Relaxed structures: P-3m1 PtS2(0001) on R-3m Sb2Te3(0001)

4 cells of PtS2(0001) on 3 of Sb2Te3(0001), with [2-1-10] along [10-10]; the film is strained by +4.3% and +4.3% in the plane and −7.1% along its normal. The learned potential PET-MAD placed the film on the substrate, for up to three pairs of terminations. DFT then relaxed up to 6 Å on each side of the interface, with the rest of the substrate held and the rest of the film rigid, and the same atoms of each slab alone.

The interface (20 Pt, 40 S, 18 Sb and 27 Te atoms), relaxed in r2SCAN+rVV10:
105
Lattice="0 7.4168 0 -6.4231 -3.7084 0 0 0 67.2" pbc="T T F"
Te -4.277 0 7.29
Te -6.418 3.709 7.29
Te -2.136 3.709 7.29
Sb -4.278 -2.469 8.982
Sb -6.419 1.239 8.982
Sb -2.137 1.239 8.982
Te -6.421 -1.234 10.954
Te -2.139 -1.234 10.954
Te -4.28 2.474 10.954
Sb -4.282 0 12.921
Sb 0 0 12.921
Sb -2.141 3.708 12.921
Te -4.282 -2.472 14.622
Te -2.141 1.236 14.622
Te 0 4.944 14.622
Te -2.141 -1.236 17.651
Te -4.282 2.472 17.651
Te 0 2.472 17.651
Sb -4.282 0 19.352
Sb 0 0 19.352
Sb -2.141 3.708 19.352
Te -4.282 -2.472 21.326
Te -2.141 1.236 21.326
Te 0 4.944 21.326
Sb -2.141 -1.236 23.3
Sb -4.282 2.472 23.3
Sb 0 2.472 23.3
Te -4.282 0 25.001
Te 0 0 25.001
Te -2.141 3.708 25.001
Te -4.282 -2.472 28.03
Te -2.141 1.236 28.03
Te 0 4.944 28.03
Sb -2.141 -1.236 29.731
Sb -4.282 2.472 29.731
Sb 0 2.472 29.731
Te -4.282 0.015 31.697
Te -0.017 -0.01 31.698
Te -2.128 3.702 31.705
Sb -4.286 -2.475 33.666
Sb -2.14 1.241 33.689
Sb -0.002 4.938 33.688
Te -6.398 -1.254 35.381
Te -4.273 2.521 35.371
Te -2.18 6.147 35.359
S -4.665 -2.327 38.581
S -1.446 -0.459 38.601
S -4.678 1.363 38.598
S -1.468 3.244 38.585
Pt -5.744 -0.476 39.747
Pt -2.531 1.384 39.746
Pt -5.738 3.237 39.747
Pt -2.528 5.094 39.744
S -3.604 -0.47 40.884
S -0.392 1.376 40.883
S -3.594 3.242 40.882
S -0.386 5.089 40.885
S -4.67 -2.325 43.329
S -1.458 -0.471 43.329
S -4.67 1.383 43.329
S -1.458 3.237 43.329
Pt -5.742 -0.469 44.471
Pt -2.53 1.385 44.471
Pt -5.742 3.24 44.471
Pt -2.53 5.094 44.471
S -3.601 -0.469 45.609
S -0.389 1.385 45.609
S -3.601 3.239 45.609
S -0.389 5.094 45.609
S -4.67 -2.325 48.06
S -1.458 -0.471 48.06
S -4.67 1.383 48.06
S -1.458 3.237 48.06
Pt -5.742 -0.469 49.202
Pt -2.53 1.385 49.202
Pt -5.742 3.24 49.202
Pt -2.53 5.094 49.202
S -3.601 -0.469 50.341
S -0.389 1.385 50.341
S -3.601 3.239 50.341
S -0.389 5.094 50.341
S -4.67 -2.325 52.791
S -1.458 -0.471 52.791
S -4.67 1.383 52.791
S -1.458 3.237 52.791
Pt -5.742 -0.469 53.933
Pt -2.53 1.385 53.933
Pt -5.742 3.24 53.933
Pt -2.53 5.094 53.933
S -3.601 -0.469 55.072
S -0.389 1.385 55.072
S -3.601 3.239 55.072
S -0.389 5.094 55.072
S -4.666 -2.326 57.574
S -1.455 -0.472 57.574
S -4.666 1.382 57.574
S -1.455 3.236 57.574
Pt -5.736 -0.473 58.709
Pt -2.525 1.381 58.709
Pt -5.736 3.235 58.709
Pt -2.525 5.09 58.709
S -3.596 -0.473 59.863
S -0.384 1.382 59.863
S -3.596 3.236 59.863
S -0.384 5.09 59.863

The strained slab of P-3m1 PtS2(0001) alone (20 Pt and 40 S atoms), relaxed in r2SCAN+rVV10:
60
Lattice="0 7.4168 0 -6.4231 -3.7084 0 0 0 34.56" pbc="T T F"
S -4.67 -2.331 6.615
S -1.459 -0.477 6.615
S -4.67 1.378 6.615
S -1.459 3.232 6.615
Pt -5.741 -0.477 7.769
Pt -2.53 1.377 7.769
Pt -5.741 3.231 7.769
Pt -2.53 5.086 7.769
S -3.6 -0.477 8.905
S -0.389 1.377 8.905
S -3.6 3.232 8.905
S -0.389 5.086 8.905
S -4.669 -2.325 11.41
S -1.458 -0.471 11.41
S -4.669 1.383 11.41
S -1.458 3.237 11.41
Pt -5.741 -0.469 12.552
Pt -2.53 1.385 12.552
Pt -5.741 3.24 12.552
Pt -2.53 5.094 12.552
S -3.6 -0.469 13.691
S -0.389 1.385 13.691
S -3.6 3.24 13.691
S -0.389 5.094 13.691
S -4.669 -2.325 16.142
S -1.458 -0.471 16.142
S -4.669 1.383 16.142
S -1.458 3.237 16.142
Pt -5.741 -0.469 17.283
Pt -2.53 1.385 17.283
Pt -5.741 3.24 17.283
Pt -2.53 5.094 17.283
S -3.6 -0.469 18.422
S -0.389 1.385 18.422
S -3.6 3.24 18.422
S -0.389 5.094 18.422
S -4.669 -2.325 20.873
S -1.458 -0.471 20.873
S -4.669 1.383 20.873
S -1.458 3.237 20.873
Pt -5.741 -0.469 22.014
Pt -2.53 1.385 22.014
Pt -5.741 3.24 22.014
Pt -2.53 5.094 22.014
S -3.6 -0.469 23.153
S -0.389 1.385 23.153
S -3.6 3.24 23.153
S -0.389 5.094 23.153
S -4.666 -2.326 25.655
S -1.454 -0.472 25.655
S -4.666 1.382 25.655
S -1.454 3.236 25.655
Pt -5.736 -0.473 26.791
Pt -2.524 1.381 26.791
Pt -5.736 3.236 26.791
Pt -2.524 5.09 26.791
S -3.595 -0.473 27.945
S -0.384 1.382 27.945
S -3.595 3.236 27.945
S -0.384 5.09 27.945
